Relaxed structures from a DFT study of Al substituting for Cu at the metastable form of the coincidence interface of Al-terminated θ-CuAl2(001) with Ta-terminated WC-type TaN(0001)

They can include metastable forms and reference structures, such as a clean host or a free molecule. Learned potentials proposed many of the starting structures, and made any amorphous part.

A slab (Al63Cu30N45Ta60), relaxed in r2SCAN with the first 48 atoms held:
198
Lattice="6.0007 6.0007 0 -12.0015 6.0007 0 0 0 35.87" pbc="T T F"
N 1.967 2.003 13.746
N -9.244 5.205 13.701
N -1.64 5.608 13.749
N 5.959 5.995 13.748
N -4.458 6.418 13.737
N -7.236 7.208 13.728
N -5.248 9.198 13.729
N -0.849 2.811 13.8
N -3.647 3.6 13.75
N 3.955 4.006 13.758
N -6.449 4.395 13.77
N 1.171 4.793 13.791
N 3.167 6.791 13.792
N 0.359 7.603 13.777
N -2.434 8.411 13.771
Ta -2.058 4.021 15.233
Ta -4.83 4.807 15.187
Ta -7.667 5.622 15.172
Ta -0.032 5.969 15.22
Ta -10.415 6.375 15.155
Ta -2.847 6.792 15.186
Ta 1.994 7.993 15.224
Ta -8.406 8.381 15.191
Ta -3.663 9.628 15.174
Ta -6.42 10.367 15.196
Ta -1.217 1.165 15.271
Ta 0.796 3.179 15.269
Ta 2.786 5.175 15.32
Ta -5.641 7.603 15.251
Ta -0.816 8.777 15.311
Cu -6.507 4.689 17.241
Cu -2.725 8.471 17.238
Cu -9.609 7.434 17.337
Cu -5.468 11.582 17.341
Cu -2.266 2.542 17.418
Cu -0.575 4.23 17.422
Al -4.4 3.554 17.631
Al -8.997 4.958 17.6
Al -4.42 6.395 17.588
Al -1.588 6.365 17.612
Al 1.157 6.792 17.597
Al -7.696 9.639 17.56
Al -7.13 7.01 17.697
Al -5.054 9.099 17.7
Al 0.059 1.906 17.804
Al 1.781 4.058 17.799
Al 3.898 6.176 17.794
Al -0.806 8.773 18.719
Ta -1.244 1.205 6.514
Ta 0.756 3.206 6.513
Ta -2.042 4.003 6.514
Ta -4.841 4.802 6.507
Ta 2.757 5.206 6.514
Ta -7.642 5.603 6.5
Ta -0.041 6.003 6.515
Ta -10.445 6.406 6.503
Ta -2.84 6.802 6.507
Ta -5.642 7.604 6.5
Ta 1.959 8.003 6.515
Ta -8.445 8.406 6.504
Ta -0.84 8.802 6.508
Ta -3.642 9.604 6.5
Ta -6.445 10.406 6.504
N 1.955 2.007 7.98
N -0.843 2.805 7.989
N -3.642 3.602 7.987
N 3.955 4.007 7.981
N -6.442 4.402 7.979
N 1.157 4.805 7.99
N -9.245 5.205 7.973
N -1.641 5.603 7.987
N 5.955 6.007 7.98
N -4.442 6.403 7.978
N 3.157 6.805 7.99
N -7.245 7.206 7.973
N 0.358 7.604 7.988
N -2.441 8.404 7.979
N -5.245 9.206 7.973
Ta -1.239 1.199 9.416
Ta 0.762 3.2 9.415
Ta -2.037 3.998 9.414
Ta -4.837 4.797 9.405
Ta 2.762 5.2 9.417
Ta -7.637 5.598 9.396
Ta -0.036 5.998 9.416
Ta -10.44 6.4 9.398
Ta -2.836 6.798 9.405
Ta -5.637 7.599 9.397
Ta 1.964 7.998 9.416
Ta -8.439 8.401 9.401
Ta -0.836 8.798 9.409
Ta -3.637 9.599 9.396
Ta -6.439 10.401 9.401
N -9.241 5.202 10.846
N 1.957 2.007 10.859
N -0.841 2.802 10.879
N -3.64 3.599 10.87
N 3.957 4.005 10.863
N -6.441 4.398 10.861
N 1.161 4.802 10.88
N -1.638 5.601 10.87
N 5.956 6.005 10.86
N -4.441 6.402 10.858
N 3.16 6.801 10.881
N -7.241 7.203 10.851
N 0.36 7.602 10.875
N -2.436 8.402 10.861
N -5.242 9.202 10.851
Ta -1.239 1.201 12.337
Ta 0.761 3.2 12.336
Ta -2.037 3.999 12.325
Ta -4.84 4.798 12.311
Ta 2.763 5.199 12.34
Ta -7.637 5.597 12.295
Ta -0.035 6 12.329
Ta -10.441 6.402 12.293
Ta -2.837 6.801 12.31
Ta -5.639 7.6 12.303
Ta 1.962 7.997 12.33
Ta -8.439 8.402 12.305
Ta -0.837 8.799 12.333
Ta -3.636 9.598 12.295
Ta -6.441 10.401 12.306
Cu -3.441 1.898 19.324
Cu 0.026 5.402 19.345
Cu -8.816 8.336 19.334
Cu -6.38 10.778 19.327
Cu -5.93 5.187 19.442
Cu -3.207 7.896 19.445
Al -1.929 3.869 19.851
Al -10.267 6.22 19.898
Al -1.144 1.053 20.367
Al 0.888 3.114 20.368
Al -8.296 4.268 20.612
Al -7.06 7.115 20.646
Al -5.14 9.049 20.638
Al -5.152 3.087 20.73
Al 3.764 4.201 20.739
Al -3.863 5.839 20.711
Al 1.914 6.036 20.712
Al -1.113 7.139 20.752
Cu -3.073 2.143 21.662
Cu -0.18 5.055 21.703
Cu -9.188 8.021 21.667
Cu -6.067 11.14 21.693
Cu -6.13 5.098 21.817
Cu -3.14 8.106 21.819
Al 0.825 1.137 22.907
Al -1.067 3.039 22.863
Al 1.873 4.115 22.914
Al 3.864 6.069 22.92
Al 0.8 7.157 22.947
Al -7.069 9.026 22.916
Al -4.054 4.168 22.999
Al -8.174 6.035 22.996
Al -2.187 6.048 23.025
Al -5.156 7.092 22.963
Al -1.124 9.087 23.009
Al -4.053 10.183 22.964
Cu -3.108 2.095 24.07
Cu -0.141 5.098 24.139
Cu -9.141 8.098 24.077
Cu -3.127 8.09 24.242
Cu -6.11 11.098 24.154
Cu -6.13 5.088 24.257
Al -5.249 8.92 25.107
Al -1.06 1.22 25.228
Al -5.136 3.005 25.206
Al -2.14 4.14 25.228
Al 3.74 4.113 25.211
Al 1.885 6.065 25.195
Al 0.834 3.075 25.291
Al -9.996 6.117 25.287
Al -7.158 7.095 25.329
Al -1.095 7.132 25.317
Al -4.085 6.024 25.425
Al -8.216 4.126 25.454
Cu -3.154 1.973 26.594
Cu -9.099 8.144 26.622
Al -6.068 10.978 26.584
Cu -6.085 4.863 26.728
Cu -3.408 8.129 26.668
Cu -0.052 5.169 26.754
Al -3.722 4.117 27.438
Al -1.092 2.963 27.503
Al 0.409 7.728 27.495
Al -8.055 6.085 27.642
Cu 4.548 6.532 27.719
Al -5.939 8.512 27.702
Al -2.109 6.28 27.771
Al -10.935 6.941 27.811
Al 2.21 5.99 27.944
Al 1.389 3.54 27.99
Al 3.981 4.033 28.026
Al -1.558 9.281 28.048
Al -3.979 10.362 28.085
Al -4.816 6.266 28.268
Al -3.554 8.173 29.411

A slab (Al63Cu30N45Ta60), relaxed in r2SCAN with the first 48 atoms held:
198
Lattice="6.0007 6.0007 0 -12.0015 6.0007 0 0 0 35.87" pbc="T T F"
N 1.967 2.003 13.746
N -9.244 5.205 13.701
N -1.64 5.608 13.749
N 5.959 5.995 13.748
N -4.458 6.418 13.737
N -7.236 7.208 13.728
N -5.248 9.198 13.729
N -0.849 2.811 13.8
N -3.647 3.6 13.75
N 3.955 4.006 13.758
N -6.449 4.395 13.77
N 1.171 4.793 13.791
N 3.167 6.791 13.792
N 0.359 7.603 13.777
N -2.434 8.411 13.771
Ta -2.058 4.021 15.233
Ta -4.83 4.807 15.187
Ta -7.667 5.622 15.172
Ta -0.032 5.969 15.22
Ta -10.415 6.375 15.155
Ta -2.847 6.792 15.186
Ta 1.994 7.993 15.224
Ta -8.406 8.381 15.191
Ta -3.663 9.628 15.174
Ta -6.42 10.367 15.196
Ta -1.217 1.165 15.271
Ta 0.796 3.179 15.269
Ta 2.786 5.175 15.32
Ta -5.641 7.603 15.251
Ta -0.816 8.777 15.311
Cu -6.507 4.689 17.241
Cu -2.725 8.471 17.238
Cu -9.609 7.434 17.337
Cu -5.468 11.582 17.341
Cu -2.266 2.542 17.418
Cu -0.575 4.23 17.422
Al -4.4 3.554 17.631
Al -8.997 4.958 17.6
Al -4.42 6.395 17.588
Al -1.588 6.365 17.612
Al 1.157 6.792 17.597
Al -7.696 9.639 17.56
Al -7.13 7.01 17.697
Al -5.054 9.099 17.7
Al 0.059 1.906 17.804
Al 1.781 4.058 17.799
Al 3.898 6.176 17.794
Al -0.806 8.773 18.719
Ta -1.244 1.205 6.514
Ta 0.756 3.206 6.514
Ta -2.041 4.003 6.514
Ta -4.841 4.802 6.507
Ta 2.757 5.206 6.515
Ta -7.642 5.603 6.5
Ta -0.041 6.003 6.515
Ta -10.445 6.406 6.503
Ta -2.84 6.802 6.507
Ta -5.642 7.604 6.5
Ta 1.959 8.003 6.515
Ta -8.445 8.406 6.504
Ta -0.84 8.802 6.508
Ta -3.642 9.604 6.5
Ta -6.445 10.406 6.504
N 1.955 2.007 7.98
N -0.843 2.805 7.99
N -3.642 3.603 7.987
N 3.955 4.007 7.981
N -6.442 4.402 7.979
N 1.157 4.805 7.99
N -9.245 5.205 7.973
N -1.641 5.603 7.987
N 5.955 6.007 7.98
N -4.442 6.403 7.978
N 3.157 6.805 7.991
N -7.245 7.206 7.974
N 0.358 7.604 7.989
N -2.441 8.404 7.979
N -5.245 9.206 7.974
Ta -1.239 1.199 9.416
Ta 0.762 3.2 9.416
Ta -2.037 3.998 9.415
Ta -4.837 4.797 9.406
Ta 2.762 5.2 9.417
Ta -7.637 5.598 9.396
Ta -0.036 5.998 9.416
Ta -10.44 6.4 9.399
Ta -2.836 6.798 9.406
Ta -5.637 7.599 9.397
Ta 1.964 7.998 9.416
Ta -8.439 8.401 9.402
Ta -0.836 8.798 9.41
Ta -3.637 9.599 9.396
Ta -6.439 10.401 9.402
N -9.241 5.201 10.847
N 1.957 2.006 10.86
N -0.841 2.802 10.879
N -3.64 3.599 10.871
N 3.957 4.005 10.863
N -6.441 4.398 10.861
N 1.161 4.802 10.88
N -1.638 5.602 10.87
N 5.956 6.005 10.86
N -4.441 6.402 10.858
N 3.16 6.801 10.881
N -7.24 7.203 10.851
N 0.36 7.602 10.876
N -2.436 8.402 10.862
N -5.242 9.202 10.851
Ta -1.239 1.201 12.338
Ta 0.761 3.2 12.337
Ta -2.037 3.998 12.325
Ta -4.84 4.798 12.311
Ta 2.763 5.199 12.34
Ta -7.637 5.597 12.295
Ta -0.035 6 12.329
Ta -10.441 6.402 12.294
Ta -2.836 6.801 12.311
Ta -5.639 7.6 12.303
Ta 1.962 7.996 12.33
Ta -8.439 8.402 12.305
Ta -0.837 8.799 12.333
Ta -3.636 9.598 12.295
Ta -6.441 10.401 12.306
Cu 0.039 5.41 19.346
Cu -8.829 8.35 19.315
Cu -6.399 10.793 19.309
Cu -3.44 1.912 19.381
Cu -5.907 5.169 19.438
Cu -3.223 7.87 19.431
Al -1.915 3.866 19.825
Al -10.28 6.234 19.882
Al -1.187 1.079 20.404
Al 0.875 3.117 20.372
Al -8.322 4.282 20.569
Al -7.099 7.104 20.609
Al -5.161 9.059 20.598
Al 3.727 4.232 20.712
Al -3.862 5.795 20.724
Al -5.188 3.068 20.782
Al 1.862 6.056 20.776
Al -1.133 7.126 20.758
Cu -9.202 8.042 21.644
Cu -6.089 11.156 21.649
Cu -0.261 5.01 21.696
Cu -3.153 2.118 21.803
Cu -6.171 5.113 21.793
Cu -3.174 8.119 21.779
Al 0.803 1.154 22.856
Al 1.819 4.122 22.901
Al 3.836 6.091 22.936
Al -5.223 7.149 22.922
Al -7.091 9.058 22.851
Al -4.114 10.199 22.942
Al -1.144 3.003 22.981
Al -2.282 6.031 23.018
Al -8.233 6.075 22.963
Al 0.743 7.157 23.045
Al -1.155 9.109 22.978
Al -4.148 4.126 23.104
Cu -0.244 5.094 24.107
Cu -9.203 8.13 24.082
Cu -3.212 8.129 24.146
Cu -6.132 11.144 24.103
Cu -6.202 5.156 24.206
Cu -3.2 2.034 24.299
Al 3.807 4.161 25.013
Al 0.759 3.098 25.328
Al -8.281 4.246 25.333
Al -2.307 4.152 25.328
Al -10.163 6.169 25.292
Al -7.165 7.235 25.262
Al -1.178 7.179 25.324
Al -5.219 9.127 25.292
Al -1.051 1.142 25.375
Al -5.33 3.113 25.419
Al 1.772 5.884 25.368
Al -4.168 6.115 25.377
Cu -0.368 5.117 26.545
Cu -3.197 8.187 26.516
Cu -6.234 5.237 26.668
Cu -9.163 8.412 26.687
Cu -6.145 11.159 26.678
Al -3.276 1.931 26.819
Al 3.541 4.899 27.43
Al -8.354 6.206 27.528
Al -6.81 8.816 27.474
Al 0.903 1.264 27.634
Al -4.189 4.284 27.642
Al -2.307 6.163 27.713
Al 0.318 7.172 27.744
Al -1.259 9.301 27.723
Al -4.087 10.21 27.692
Al -1.409 3.401 27.924
Al -4.989 7.017 27.904
Al 1.215 4.034 28.04
Cu -1.441 0.961 28.077
Al 2.375 6.438 29.184
Al -3.073 8.218 29.291

A slab (Al62Cu31N45Ta60), relaxed in r2SCAN with the first 48 atoms held:
198
Lattice="6.0007 6.0007 0 -12.0015 6.0007 0 0 0 35.87" pbc="T T F"
N 1.967 2.003 13.746
N -9.244 5.205 13.701
N -1.64 5.608 13.749
N 5.959 5.995 13.748
N -4.458 6.418 13.737
N -7.236 7.208 13.728
N -5.248 9.198 13.729
N -0.849 2.811 13.8
N -3.647 3.6 13.75
N 3.955 4.006 13.758
N -6.449 4.395 13.77
N 1.171 4.793 13.791
N 3.167 6.791 13.792
N 0.359 7.603 13.777
N -2.434 8.411 13.771
Ta -2.058 4.021 15.233
Ta -4.83 4.807 15.187
Ta -7.667 5.622 15.172
Ta -0.032 5.969 15.22
Ta -10.415 6.375 15.155
Ta -2.847 6.792 15.186
Ta 1.994 7.993 15.224
Ta -8.406 8.381 15.191
Ta -3.663 9.628 15.174
Ta -6.42 10.367 15.196
Ta -1.217 1.165 15.271
Ta 0.796 3.179 15.269
Ta 2.786 5.175 15.32
Ta -5.641 7.603 15.251
Ta -0.816 8.777 15.311
Cu -6.507 4.689 17.241
Cu -2.725 8.471 17.238
Cu -9.609 7.434 17.337
Cu -5.468 11.582 17.341
Cu -2.266 2.542 17.418
Cu -0.575 4.23 17.422
Al -4.4 3.554 17.631
Al -8.997 4.958 17.6
Al -4.42 6.395 17.588
Al -1.588 6.365 17.612
Al 1.157 6.792 17.597
Al -7.696 9.639 17.56
Al -7.13 7.01 17.697
Al -5.054 9.099 17.7
Al 0.059 1.906 17.804
Al 1.781 4.058 17.799
Al 3.898 6.176 17.794
Al -0.806 8.773 18.719
Ta -1.244 1.205 6.514
Ta 0.756 3.206 6.514
Ta -2.041 4.003 6.514
Ta -4.841 4.802 6.507
Ta 2.757 5.206 6.515
Ta -7.642 5.603 6.5
Ta -0.041 6.003 6.515
Ta -10.445 6.406 6.503
Ta -2.84 6.802 6.507
Ta -5.642 7.604 6.5
Ta 1.959 8.003 6.515
Ta -8.445 8.406 6.504
Ta -0.84 8.802 6.508
Ta -3.642 9.604 6.5
Ta -6.445 10.406 6.504
N 1.955 2.007 7.98
N -0.843 2.805 7.99
N -3.642 3.602 7.987
N 3.955 4.007 7.981
N -6.442 4.402 7.979
N 1.157 4.805 7.99
N -9.245 5.205 7.973
N -1.641 5.603 7.987
N 5.955 6.007 7.98
N -4.442 6.403 7.978
N 3.157 6.805 7.991
N -7.245 7.206 7.974
N 0.358 7.604 7.989
N -2.441 8.404 7.979
N -5.245 9.206 7.974
Ta -1.239 1.199 9.416
Ta 0.762 3.2 9.416
Ta -2.037 3.998 9.415
Ta -4.837 4.797 9.406
Ta 2.762 5.2 9.417
Ta -7.637 5.598 9.396
Ta -0.036 5.998 9.416
Ta -10.44 6.4 9.399
Ta -2.836 6.798 9.406
Ta -5.637 7.599 9.397
Ta 1.964 7.998 9.416
Ta -8.439 8.401 9.401
Ta -0.836 8.798 9.41
Ta -3.637 9.599 9.396
Ta -6.439 10.401 9.402
N -9.241 5.201 10.847
N 1.957 2.006 10.859
N -0.841 2.802 10.879
N -3.64 3.599 10.87
N 3.957 4.005 10.863
N -6.441 4.398 10.861
N 1.161 4.802 10.88
N -1.638 5.602 10.87
N 5.956 6.005 10.86
N -4.441 6.402 10.858
N 3.16 6.801 10.881
N -7.24 7.203 10.851
N 0.36 7.602 10.876
N -2.436 8.402 10.862
N -5.242 9.202 10.851
Ta -1.239 1.201 12.338
Ta 0.761 3.2 12.337
Ta -2.037 3.998 12.325
Ta -4.84 4.798 12.311
Ta 2.763 5.2 12.34
Ta -7.637 5.597 12.295
Ta -0.035 6 12.329
Ta -10.441 6.402 12.294
Ta -2.837 6.801 12.311
Ta -5.639 7.6 12.303
Ta 1.962 7.996 12.33
Ta -8.439 8.402 12.305
Ta -0.837 8.799 12.333
Ta -3.636 9.598 12.295
Ta -6.441 10.401 12.306
Cu -8.826 8.35 19.317
Cu -6.395 10.791 19.312
Cu -3.441 1.906 19.37
Cu -5.909 5.174 19.438
Cu 0.042 5.403 19.353
Cu -3.221 7.869 19.431
Al -1.913 3.863 19.834
Al -10.274 6.234 19.885
Al -1.171 1.076 20.391
Al 0.881 3.118 20.385
Al -8.316 4.281 20.572
Al -7.09 7.112 20.619
Al -5.154 9.067 20.605
Al 3.742 4.224 20.721
Al -3.854 5.797 20.725
Al -5.185 3.069 20.773
Al 1.877 6.056 20.774
Al -1.128 7.13 20.756
Cu -9.195 8.041 21.65
Cu -0.232 5.034 21.712
Cu -6.083 11.164 21.659
Cu -3.124 2.135 21.761
Cu -6.162 5.114 21.796
Cu -3.169 8.123 21.78
Al 0.806 1.166 22.872
Al 1.84 4.129 22.916
Al 3.849 6.1 22.94
Al -5.213 7.146 22.931
Al -7.089 9.068 22.882
Al -4.106 10.204 22.943
Al -1.116 3.027 22.965
Al -2.25 6.043 23.022
Al -8.222 6.072 22.967
Al -1.141 9.101 22.976
Al -4.128 4.146 23.077
Al 0.768 7.159 23.054
Cu -0.197 5.115 24.129
Cu -9.186 8.135 24.09
Cu -6.137 11.158 24.113
Cu -3.175 2.061 24.202
Cu -6.178 5.136 24.213
Cu -3.203 8.13 24.152
Al 3.787 4.191 25.053
Al -7.152 7.211 25.246
Al 0.766 3.097 25.31
Al -2.289 4.134 25.297
Al -8.256 4.224 25.334
Al -10.138 6.149 25.278
Al -1.168 7.2 25.314
Al -5.219 9.124 25.261
Al -1.135 1.162 25.414
Al -5.253 3.074 25.395
Al -4.143 6.103 25.371
Al 1.839 6.008 25.505
Cu -0.35 5.145 26.547
Cu -3.215 8.169 26.524
Cu -6.131 11.13 26.649
Cu -3.278 2.066 26.7
Cu -6.203 5.193 26.666
Cu -9.131 8.386 26.685
Al -8.327 6.177 27.519
Al -6.708 8.707 27.465
Al 0.898 1.267 27.596
Al -4.101 4.221 27.583
Al 3.641 4.727 27.594
Al 0.402 7.287 27.63
Al -2.264 6.163 27.721
Al -1.297 9.298 27.742
Al -4.078 10.216 27.682
Al -1.374 3.276 27.76
Cu -1.434 0.885 27.973
Al 1.221 4.037 27.98
Al -4.919 6.876 27.962
Al 2.407 6.547 29.009
Al -3.123 8.236 29.306

A slab (Al63Cu30N45Ta60), relaxed in r2SCAN with the first 48 atoms held:
198
Lattice="6.0007 6.0007 0 -12.0015 6.0007 0 0 0 35.87" pbc="T T F"
N 1.967 2.003 13.746
N -9.244 5.205 13.701
N -1.64 5.608 13.749
N 5.959 5.995 13.748
N -4.458 6.418 13.737
N -7.236 7.208 13.728
N -5.248 9.198 13.729
N -0.849 2.811 13.8
N -3.647 3.6 13.75
N 3.955 4.006 13.758
N -6.449 4.395 13.77
N 1.171 4.793 13.791
N 3.167 6.791 13.792
N 0.359 7.603 13.777
N -2.434 8.411 13.771
Ta -2.058 4.021 15.233
Ta -4.83 4.807 15.187
Ta -7.667 5.622 15.172
Ta -0.032 5.969 15.22
Ta -10.415 6.375 15.155
Ta -2.847 6.792 15.186
Ta 1.994 7.993 15.224
Ta -8.406 8.381 15.191
Ta -3.663 9.628 15.174
Ta -6.42 10.367 15.196
Ta -1.217 1.165 15.271
Ta 0.796 3.179 15.269
Ta 2.786 5.175 15.32
Ta -5.641 7.603 15.251
Ta -0.816 8.777 15.311
Cu -6.507 4.689 17.241
Cu -2.725 8.471 17.238
Cu -9.609 7.434 17.337
Cu -5.468 11.582 17.341
Cu -2.266 2.542 17.418
Cu -0.575 4.23 17.422
Al -4.4 3.554 17.631
Al -8.997 4.958 17.6
Al -4.42 6.395 17.588
Al -1.588 6.365 17.612
Al 1.157 6.792 17.597
Al -7.696 9.639 17.56
Al -7.13 7.01 17.697
Al -5.054 9.099 17.7
Al 0.059 1.906 17.804
Al 1.781 4.058 17.799
Al 3.898 6.176 17.794
Al -0.806 8.773 18.719
Ta -1.244 1.205 6.514
Ta 0.756 3.206 6.513
Ta -2.042 4.003 6.514
Ta -4.841 4.802 6.507
Ta 2.757 5.206 6.514
Ta -7.642 5.603 6.5
Ta -0.041 6.003 6.515
Ta -10.445 6.406 6.503
Ta -2.84 6.802 6.507
Ta -5.642 7.604 6.5
Ta 1.959 8.003 6.515
Ta -8.445 8.406 6.504
Ta -0.84 8.802 6.508
Ta -3.642 9.604 6.5
Ta -6.445 10.406 6.504
N 1.955 2.007 7.98
N -0.843 2.805 7.99
N -3.642 3.602 7.987
N 3.955 4.007 7.981
N -6.442 4.402 7.979
N 1.157 4.805 7.99
N -9.245 5.205 7.973
N -1.641 5.603 7.987
N 5.955 6.007 7.98
N -4.442 6.403 7.978
N 3.157 6.805 7.99
N -7.245 7.206 7.973
N 0.358 7.604 7.988
N -2.441 8.404 7.979
N -5.245 9.206 7.973
Ta -1.239 1.199 9.416
Ta 0.762 3.2 9.415
Ta -2.037 3.998 9.415
Ta -4.837 4.797 9.405
Ta 2.762 5.2 9.417
Ta -7.637 5.598 9.396
Ta -0.036 5.998 9.416
Ta -10.44 6.4 9.399
Ta -2.836 6.798 9.405
Ta -5.637 7.599 9.397
Ta 1.964 7.998 9.416
Ta -8.439 8.401 9.401
Ta -0.836 8.798 9.409
Ta -3.637 9.599 9.396
Ta -6.439 10.401 9.402
N -9.241 5.202 10.846
N 1.957 2.007 10.859
N -0.841 2.802 10.879
N -3.64 3.599 10.87
N 3.957 4.005 10.863
N -6.441 4.398 10.861
N 1.161 4.802 10.88
N -1.638 5.602 10.87
N 5.956 6.005 10.86
N -4.441 6.402 10.858
N 3.16 6.801 10.881
N -7.241 7.203 10.851
N 0.36 7.602 10.875
N -2.436 8.402 10.861
N -5.242 9.202 10.851
Ta -1.239 1.2 12.337
Ta 0.761 3.2 12.336
Ta -2.037 3.999 12.325
Ta -4.84 4.798 12.311
Ta 2.763 5.199 12.34
Ta -7.637 5.597 12.295
Ta -0.035 6 12.329
Ta -10.441 6.402 12.293
Ta -2.837 6.801 12.311
Ta -5.639 7.6 12.303
Ta 1.962 7.997 12.33
Ta -8.439 8.402 12.305
Ta -0.837 8.799 12.333
Ta -3.636 9.598 12.295
Ta -6.441 10.401 12.306
Cu -3.437 1.89 19.323
Cu -6.386 10.767 19.309
Cu -5.936 5.193 19.441
Cu 0.034 5.395 19.353
Cu -3.199 7.893 19.445
Cu -8.824 8.322 19.354
Al -1.919 3.863 19.846
Al -10.261 6.218 19.902
Al -1.131 1.057 20.351
Al 0.909 3.107 20.399
Al -8.291 4.277 20.606
Al -5.141 9.047 20.627
Al -5.141 3.089 20.721
Al -3.864 5.839 20.704
Al 1.935 6.02 20.709
Al -7.062 7.115 20.669
Al 3.784 4.183 20.751
Al -1.103 7.141 20.756
Cu -6.04 11.16 21.642
Cu -3.056 2.142 21.656
Cu -0.16 5.06 21.713
Cu -9.148 8.046 21.734
Cu -6.124 5.095 21.812
Cu -3.145 8.108 21.814
Al 0.849 1.162 22.894
Al -1.051 3.042 22.865
Al 3.876 6.079 22.888
Al 0.815 7.141 22.937
Al -7.054 9.028 22.942
Al -4.045 10.203 22.928
Al 1.894 4.11 22.96
Al -4.03 4.167 22.97
Al -8.154 6.051 23.032
Al -2.184 6.054 23.017
Al -5.161 7.101 22.979
Al -1.116 9.074 22.985
Cu -3.084 2.082 24.058
Cu -0.145 5.11 24.146
Cu -6.112 11.133 24.059
Cu -6.101 5.046 24.247
Cu -9.109 8.103 24.216
Cu -3.149 8.111 24.221
Al -5.13 2.957 25.122
Al -2.145 4.137 25.215
Al 3.843 4.235 25.198
Al -10.095 6.027 25.241
Al 1.877 6.069 25.237
Al -5.232 9.103 25.159
Al -1.065 1.147 25.268
Al 0.77 3.083 25.317
Al -1.143 7.135 25.322
Al -8.195 4.134 25.442
Al -4.076 6.025 25.396
Al -6.985 7.034 25.352
Cu -3.21 2.032 26.556
Cu -3.433 8.133 26.623
Cu -6.144 11.012 26.563
Cu -0.093 5.202 26.746
Al -8.973 8.12 26.743
Cu -6.051 4.671 26.751
Al -1.189 3.047 27.546
Al -3.694 4.185 27.451
Al 0.348 7.887 27.465
Al 0.759 1.055 27.577
Al -4.014 10.473 27.643
Cu 4.384 6.609 27.708
Al -6.091 8.636 27.669
Al -7.791 6.038 27.825
Al -2.154 6.366 27.812
Al 2.053 6.109 28.027
Al 1.313 3.609 28.06
Al 3.948 4.267 28.051
Al -4.924 6.362 28.138
Al -1.69 9.277 28.145
Al -3.797 8.34 29.329
